Relaxed structures: Fm-3m SnF3(110) on P41212 SiO2(100)

2 cells of SnF3(110) on 3 of SiO2(100), with [001] along [011]; the film is strained by −1.2% and −3.3% in the plane and +2.1% along its normal. The learned potential PET-MAD placed the film on the substrate, for up to three pairs of terminations. DFT then relaxed up to 6 Å on each side of the interface, with the rest of the substrate held and the rest of the film rigid, and the same atoms of each slab alone.

The interface (72 F, 96 O, 48 Si and 24 Sn atoms), relaxed in r2SCAN+rVV10:
240
Lattice="4.9536 6.8552 0 -9.9073 6.8552 0 0 0 51.84" pbc="T T F"
O -6.232 7.179 6.796
O -1.278 7.179 6.796
O 3.676 7.179 6.796
Si -5.951 7.031 8.273
Si -0.997 7.031 8.273
Si 3.956 7.031 8.273
O -9.335 6.581 8.743
O -4.381 6.581 8.743
O 0.573 6.581 8.743
O -6.78 5.717 9.056
O -1.826 5.717 9.056
O 3.128 5.717 9.056
O -1.304 1.395 9.343
Si -3.35 5.606 9.348
Si 1.604 5.606 9.348
O -6.258 8.251 9.343
O -1.305 8.251 9.343
Si -3.35 12.461 9.348
O -3.793 4.533 10.396
O 1.16 4.533 10.396
O -3.793 11.389 10.396
Si -1.573 1.703 10.881
Si -6.527 8.559 10.881
Si -1.573 8.559 10.881
O -8.092 8.934 11.116
O -3.138 8.934 11.116
O 1.815 8.934 11.116
O -0.68 2.967 11.361
O -5.634 9.822 11.361
O -0.68 9.822 11.361
Si -4.078 3.332 11.472
Si 0.876 3.332 11.472
Si -4.078 10.187 11.472
O -6.164 7.269 11.795
O -1.21 7.269 11.795
O 3.744 7.269 11.795
O -3.779 3.877 12.946
O 1.174 3.877 12.946
O -3.779 10.733 12.946
Si -5.918 6.855 13.342
Si -0.964 6.855 13.342
Si 3.989 6.855 13.342
O -4.385 6.405 13.552
O 0.569 6.405 13.552
O -4.385 13.261 13.552
O -6.862 5.591 13.68
O -1.908 5.591 13.68
O 3.046 5.591 13.68
Si -3.441 5.141 13.89
Si 1.512 5.141 13.89
Si -3.441 11.997 13.89
O -1.303 1.264 14.285
O -6.256 8.119 14.285
O -1.303 8.119 14.285
O -3.651 4.691 15.423
O 1.302 4.691 15.423
O -3.651 11.547 15.423
Si -1.512 1.714 15.818
Si -6.466 8.569 15.818
Si -1.513 8.569 15.818
O -3.046 2.164 16.029
O -7.999 9.019 16.029
O -3.046 9.019 16.029
O -0.569 2.978 16.157
O -5.523 9.833 16.157
O -0.569 9.833 16.157
Si -3.989 3.428 16.367
Si 0.964 3.428 16.367
Si -3.989 10.283 16.367
O -6.128 7.305 16.762
O -1.174 7.305 16.762
O 3.779 7.305 16.762
O -3.779 3.877 17.9
O 1.174 3.877 17.9
O -3.779 10.733 17.9
Si -5.918 6.855 18.295
Si -0.964 6.855 18.295
Si 3.989 6.855 18.295
O -4.385 6.405 18.505
O 0.569 6.405 18.505
O -4.385 13.261 18.505
O -6.862 5.591 18.633
O -1.908 5.591 18.633
O 3.046 5.591 18.633
Si -3.441 5.141 18.843
Si 1.512 5.141 18.843
Si -3.441 11.997 18.843
O -1.303 1.264 19.239
O -6.256 8.119 19.239
O -1.303 8.119 19.239
O -3.651 4.691 20.377
O 1.302 4.691 20.377
O -3.651 11.547 20.377
Si -1.512 1.714 20.772
Si -6.466 8.569 20.772
Si -1.513 8.569 20.772
O -3.046 2.164 20.982
O -7.999 9.019 20.982
O -3.046 9.019 20.982
O -0.569 2.978 21.11
O -5.523 9.833 21.11
O -0.569 9.833 21.11
Si -3.989 3.428 21.32
Si 0.964 3.428 21.32
Si -3.989 10.283 21.32
O -6.124 7.278 21.682
O -1.164 7.275 21.67
O 3.789 7.311 21.721
O 1.183 3.889 22.849
O -3.793 3.869 22.863
O -3.785 10.737 22.854
Si -5.917 6.842 23.22
Si -0.971 6.833 23.205
Si 3.992 6.88 23.262
O -4.384 6.398 23.452
O 0.565 6.417 23.458
O -4.384 13.274 23.486
O -6.867 5.592 23.595
O -1.903 5.567 23.551
O 3.045 5.621 23.602
Si -3.438 5.135 23.803
Si 1.513 5.151 23.801
Si -3.449 11.996 23.803
O -6.263 8.139 24.119
O -1.368 8.117 24.104
O -1.295 1.306 24.194
O 1.31 4.696 25.326
O -3.668 11.524 25.331
O -3.607 4.731 25.354
Si -1.518 8.632 25.614
Si -1.522 1.794 25.715
Si -6.501 8.57 25.651
O -3.052 2.217 25.946
O -8.027 9.008 25.876
O -3.048 8.996 25.944
O -0.582 9.899 25.883
O -0.561 3.019 26.102
O -5.533 9.783 26.051
Si -4.022 3.474 26.287
Si 0.988 3.45 26.302
Si -4.006 10.264 26.312
F -6.201 7.284 26.528
F -1.092 7.423 26.557
F 3.76 7.409 26.641
O -3.947 3.868 27.838
O 1.249 3.906 27.812
O -3.83 10.761 27.814
Sn -3.71 12.755 28.226
F 3.808 5.356 28.429
F -6.474 5.246 28.522
F -1.319 9.217 28.739
F -6.725 8.972 28.816
Sn -2.757 7.476 29.022
Sn 2.678 3.951 29.13
Sn -5.198 3.957 29.331
F -4.233 5.401 30.216
F -1.323 6.831 30.342
F -4.023 12.21 30.328
F 1.429 4.772 30.39
F 2.885 7.621 30.504
F -3.499 8.643 30.549
F 0.678 9.451 30.537
F -6.096 10.598 30.75
F -1.655 10.807 30.827
F -6.866 6.721 31.134
F -1.803 3.465 31.307
Sn -0.314 5.464 31.864
Sn -5.243 8.81 31.912
Sn 2.144 8.751 31.855
Sn -2.842 12.082 31.919
F 0.856 7.296 32.312
F -3.954 10.553 32.482
F -1.499 1.378 33.262
F -3.732 2.941 33.267
F -6.453 4.805 33.262
F -8.685 6.369 33.267
F 1.208 4.658 33.543
F -1.51 6.515 33.528
F -3.745 8.085 33.543
F -6.464 9.943 33.528
Sn -0.145 0.446 34.968
F 1.243 2.237 34.975
Sn -5.099 3.874 34.968
Sn 2.334 3.872 34.966
F 3.427 5.505 34.959
F -3.711 5.665 34.975
Sn -2.62 7.299 34.966
F -1.527 8.932 34.959
F 1.222 4.655 36.401
F -1.499 6.519 36.396
F -3.732 8.083 36.401
F -6.453 9.947 36.396
F -1.51 1.373 36.663
F -3.745 2.944 36.677
F -6.464 4.801 36.663
F -8.699 6.372 36.677
Sn -2.62 2.158 38.101
F -1.527 3.791 38.093
Sn -7.574 5.585 38.101
Sn -0.145 5.588 38.103
F -6.481 7.219 38.093
F 1.243 7.378 38.11
Sn -5.099 9.015 38.103
F -3.711 10.806 38.11
F -1.499 1.378 39.531
F -3.732 2.941 39.536
F -6.453 4.805 39.531
F -8.685 6.369 39.536
F 1.208 4.658 39.812
F -1.51 6.515 39.797
F -3.745 8.085 39.812
F -6.464 9.943 39.797
F 0.941 1.95 40.792
F -4.013 5.378 40.792
Sn 2.071 3.502 41.184
Sn -2.883 6.93 41.184
Sn 4.545 6.914 41.162
Sn -0.409 10.341 41.162
F 3.087 4.946 41.968
F -1.866 8.374 41.968
F -1.797 5.642 42.33
F -6.75 9.069 42.33
F 0.544 4.06 42.418
F -4.41 7.488 42.418
F -1.438 1.382 42.65
F -6.391 4.809 42.65
F -3.828 3.073 42.758
F -8.782 6.5 42.758
F 0.739 6.863 43.006
F -4.215 10.291 43.006
Sn -0.321 5.39 43.819
Sn -5.275 8.818 43.819
Sn 2.159 8.762 44.11
Sn -2.795 12.19 44.11
F -1.45 3.762 44.203
F -6.403 7.189 44.203
F -1.381 6.566 44.883
F -6.334 9.993 44.883
F 1.061 4.913 45.036
F -3.892 8.341 45.036

The strained slab of Fm-3m SnF3(110) alone (72 F and 24 Sn atoms), relaxed in r2SCAN+rVV10:
96
Lattice="4.9536 6.8552 0 -9.9073 6.8552 0 0 0 30.24" pbc="T T F"
F -1.383 1.103 6.651
F -6.337 4.53 6.651
F -3.907 2.881 6.757
F -8.858 6.31 6.758
F 1.132 2.241 7.46
F -3.821 5.667 7.46
Sn 2.458 4.041 7.57
Sn -2.497 7.467 7.571
Sn 0.004 0.607 7.849
Sn -4.95 4.033 7.849
F 3.926 6.004 8.688
F -1.027 9.43 8.689
F -1.43 6.297 8.88
F -6.383 9.725 8.879
F 1.153 4.558 9.074
F -3.802 7.984 9.074
F -0.841 1.929 9.246
F -5.795 5.357 9.245
F -3.457 3.78 9.305
F -8.411 7.208 9.306
F 1.572 7.923 9.647
F -3.382 11.351 9.648
Sn -2.381 2.495 10.463
Sn -7.335 5.923 10.463
Sn 0.097 5.923 10.491
Sn -4.857 9.35 10.49
F -1.242 4.056 10.815
F -6.196 7.484 10.815
F -1.51 1.364 11.836
F -3.743 2.927 11.841
F -6.464 4.791 11.836
F -8.696 6.355 11.841
F 1.197 4.644 12.117
F -1.521 6.501 12.102
F -3.756 8.072 12.117
F -6.475 9.929 12.102
Sn -0.156 0.432 13.542
F 1.232 2.223 13.549
Sn -5.109 3.86 13.542
Sn 2.323 3.858 13.54
F 3.416 5.491 13.532
F -3.722 5.651 13.549
Sn -2.631 7.286 13.54
F -1.538 8.919 13.532
F 1.211 4.641 14.975
F -1.51 6.505 14.97
F -3.743 8.069 14.975
F -6.464 9.933 14.97
F -1.521 1.36 15.236
F -6.475 4.787 15.236
F -3.756 2.93 15.251
F -8.71 6.358 15.251
Sn -2.631 2.144 16.674
F -1.538 3.777 16.667
Sn -7.584 5.572 16.674
Sn -0.156 5.574 16.677
F -6.492 7.205 16.667
F 1.232 7.365 16.684
Sn -5.109 9.001 16.677
F -3.722 10.792 16.684
F -1.51 1.364 18.105
F -3.743 2.927 18.109
F -6.464 4.791 18.105
F -8.696 6.355 18.109
F 1.197 4.644 18.385
F -1.521 6.501 18.371
F -3.756 8.072 18.385
F -6.475 9.929 18.371
F 0.93 1.936 19.366
F -4.024 5.364 19.366
Sn 4.534 6.9 19.736
Sn -0.419 10.328 19.736
Sn 2.06 3.488 19.758
Sn -2.893 6.916 19.758
F 3.076 4.933 20.542
F -1.877 8.36 20.542
F -1.808 5.628 20.904
F -6.761 9.056 20.904
F 0.533 4.046 20.992
F -4.421 7.474 20.992
F -1.448 1.368 21.224
F -6.402 4.795 21.224
F -3.839 3.059 21.332
F -8.793 6.487 21.332
F 0.728 6.85 21.579
F -4.226 10.277 21.579
Sn -0.332 5.376 22.392
Sn -5.286 8.804 22.392
Sn 2.148 8.748 22.684
Sn -2.805 12.176 22.684
F -1.46 3.748 22.777
F -6.414 7.176 22.777
F -1.391 6.552 23.456
F -6.345 9.979 23.456
F 1.051 4.899 23.609
F -3.903 8.327 23.609

The interface (72 F, 96 O, 48 Si and 24 Sn atoms), relaxed in r2SCAN+rVV10:
240
Lattice="4.9536 6.8552 0 -9.9073 6.8552 0 0 0 50.4" pbc="T T F"
O -3.817 3.572 7.105
O 1.137 3.572 7.105
O -3.817 10.427 7.105
O -4.325 6.293 7.585
O 0.629 6.293 7.585
O -4.325 13.148 7.585
O -6.868 5.474 7.665
O -1.915 5.474 7.665
O 3.039 5.474 7.665
Si -3.462 4.84 7.868
Si 1.492 4.84 7.868
Si -5.82 6.593 7.91
Si -0.867 6.593 7.91
Si 4.087 6.593 7.91
Si -3.462 11.696 7.868
O -1.288 1.179 8.376
O -6.242 8.034 8.376
O -1.288 8.034 8.376
O -3.611 4.765 9.525
O 1.343 4.765 9.525
O -3.611 11.62 9.525
Si -1.517 1.758 9.901
Si -6.471 8.613 9.901
Si -1.517 8.613 9.901
O -3.048 2.177 10.097
O -8.001 9.032 10.097
O -3.048 9.032 10.097
O -0.561 3.012 10.185
O -5.515 9.867 10.185
O -0.561 9.867 10.185
Si -3.976 3.47 10.407
Si 0.978 3.47 10.407
Si -3.976 10.325 10.407
O -6.112 7.317 10.809
O -1.158 7.317 10.809
O 3.796 7.317 10.809
O -3.779 3.877 11.957
O 1.174 3.877 11.957
O -3.779 10.733 11.957
Si -5.918 6.855 12.352
Si -0.964 6.855 12.352
Si 3.989 6.855 12.352
O -4.385 6.405 12.562
O 0.569 6.405 12.562
O -4.385 13.261 12.562
O -6.862 5.591 12.69
O -1.908 5.591 12.69
O 3.046 5.591 12.69
Si -3.441 5.141 12.9
Si 1.512 5.141 12.9
Si -3.441 11.997 12.9
O -1.303 1.264 13.296
O -6.256 8.119 13.296
O -1.303 8.119 13.296
O -3.651 4.691 14.434
O 1.302 4.691 14.434
O -3.651 11.547 14.434
Si -1.512 1.714 14.829
Si -6.466 8.569 14.829
Si -1.513 8.569 14.829
O -3.046 2.164 15.039
O -7.999 9.019 15.039
O -3.046 9.019 15.039
O -0.569 2.978 15.167
O -5.523 9.833 15.167
O -0.569 9.833 15.167
Si -3.989 3.428 15.377
Si 0.964 3.428 15.377
Si -3.989 10.283 15.377
O -6.128 7.305 15.773
O -1.174 7.305 15.773
O 3.779 7.305 15.773
O -3.779 3.877 16.91
O 1.174 3.877 16.91
O -3.779 10.733 16.91
Si -5.918 6.855 17.306
Si -0.964 6.855 17.306
Si 3.989 6.855 17.306
O -4.385 6.405 17.516
O 0.569 6.405 17.516
O -4.385 13.261 17.516
O -6.862 5.591 17.644
O -1.908 5.591 17.644
O 3.046 5.591 17.644
Si -3.441 5.141 17.854
Si 1.512 5.141 17.854
Si -3.441 11.997 17.854
O -1.303 1.264 18.25
O -6.256 8.119 18.25
O -1.303 8.119 18.25
O -3.651 4.691 19.387
O 1.302 4.691 19.387
O -3.651 11.547 19.387
Si -1.512 1.714 19.783
Si -6.466 8.569 19.783
Si -1.513 8.569 19.783
O -3.046 2.164 19.993
O -7.999 9.019 19.993
O -3.046 9.019 19.993
O -0.569 2.978 20.121
O -5.523 9.833 20.121
O -0.569 9.833 20.121
Si -3.989 3.428 20.331
Si 0.964 3.428 20.331
Si -3.989 10.283 20.331
O -6.049 7.309 20.706
O -1.26 7.355 20.812
O 3.843 7.369 20.762
O -3.798 3.87 21.864
O 1.178 3.861 21.868
O -3.746 10.674 21.875
O 0.63 6.429 22.24
Si -5.855 6.831 22.235
Si 4.12 6.765 22.224
O 3.162 5.474 22.328
O -9.187 6.361 22.328
Si -0.95 6.796 22.296
O -6.719 5.482 22.461
Si 1.607 5.214 22.637
O -1.869 5.492 22.592
O -4.319 6.418 22.551
Si -3.306 11.963 22.731
Si -3.417 5.095 22.841
O -6.382 8.014 23.187
O -1.177 0.905 23.424
O -1.235 7.858 23.466
O 1.448 4.983 24.229
O -0.574 3.272 24.327
O -3.71 4.561 24.346
O -3.445 11.611 24.302
Si -6.476 8.743 24.637
O -5.494 10.041 24.595
Si -1.295 1.863 24.707
O -8.003 9.295 24.799
O -2.88 2.09 24.911
Si 0.868 3.664 24.923
O -3.025 9.06 24.936
Si -1.554 8.364 24.978
Si -3.994 10.318 25.099
O -0.467 9.546 25.248
Si -3.921 3.252 25.283
O -6.013 7.795 25.82
O -0.598 1.303 26.034
O -1.52 7.189 26.072
Sn -6.04 5.849 26.283
F 0.622 4.071 26.438
F -4.066 10.757 26.621
F -8.322 6.537 26.716
F -3.638 3.726 26.76
F -3.986 6.389 27.094
Sn 3.202 4.998 27.399
Sn 0.599 1.169 27.575
F -7.772 9.204 27.556
Sn -2.278 7.007 27.906
F -2.777 8.919 28.051
F 4.086 6.857 28.312
F -1.69 4.996 28.434
F -6.143 5.697 28.481
F 1.721 5.44 28.733
F -0.467 7.403 28.653
F -0.12 2.692 28.782
F -5.683 11.054 28.961
F -8.414 7.219 29.207
F -2.664 2.583 29.385
F -5.729 8.167 29.513
F -3.042 6.844 29.682
Sn -4.113 9.907 30.034
Sn -1.32 3.775 30.069
Sn -6.698 6.595 30.144
Sn 1.152 7.091 30.142
F -2.777 11.823 30.498
F -0.139 5.26 30.587
F -0.384 2.683 31.48
F -2.617 4.247 31.485
F -5.338 6.111 31.48
F -7.571 7.675 31.485
F -0.395 7.821 31.746
F -5.349 11.248 31.746
F 2.323 5.963 31.761
F -2.63 9.391 31.761
Sn 0.97 1.752 33.186
F 2.358 3.543 33.193
Sn -3.984 5.179 33.186
Sn 3.449 5.177 33.184
F 4.542 6.811 33.177
F -2.596 6.97 33.193
Sn -1.505 8.605 33.184
F -0.412 10.238 33.177
F 2.337 5.961 34.619
F -0.384 7.825 34.614
F -2.617 9.388 34.619
F -5.338 11.252 34.614
F -0.395 2.679 34.881
F -2.63 4.25 34.895
F -5.349 6.107 34.881
F -7.584 7.677 34.895
F -2.596 1.829 36.328
Sn -1.505 3.463 36.319
F -0.412 5.097 36.311
F -7.55 5.257 36.328
Sn -6.458 6.891 36.319
Sn 0.97 6.893 36.321
F -5.366 8.524 36.311
Sn -3.984 10.321 36.321
F -0.384 2.683 37.749
F -5.338 6.111 37.749
F -2.617 4.247 37.754
F -7.571 7.675 37.754
F 2.323 5.963 38.03
F -0.395 7.821 38.015
F -2.63 9.391 38.03
F -5.349 11.248 38.015
F 2.056 3.256 39.01
F -2.898 6.683 39.01
Sn 0.706 1.364 39.38
Sn -4.247 4.792 39.38
Sn 3.186 4.808 39.402
Sn -1.768 8.235 39.402
F 4.202 6.252 40.186
F -0.751 9.68 40.186
F -0.682 6.947 40.548
F -5.635 10.375 40.548
F 1.659 5.366 40.636
F -3.295 8.793 40.636
F -0.323 2.687 40.868
F -5.276 6.115 40.868
F -2.713 4.378 40.976
F -7.667 7.806 40.976
F 1.854 8.169 41.224
F -3.1 11.597 41.224
Sn 0.794 6.696 42.037
Sn -4.16 10.123 42.037
Sn -1.68 3.213 42.328
Sn -6.633 6.64 42.328
F -0.335 5.067 42.421
F -5.288 8.495 42.421
F -0.266 7.871 43.101
F -5.219 11.299 43.101
F 2.176 6.219 43.253
F -2.777 9.646 43.253
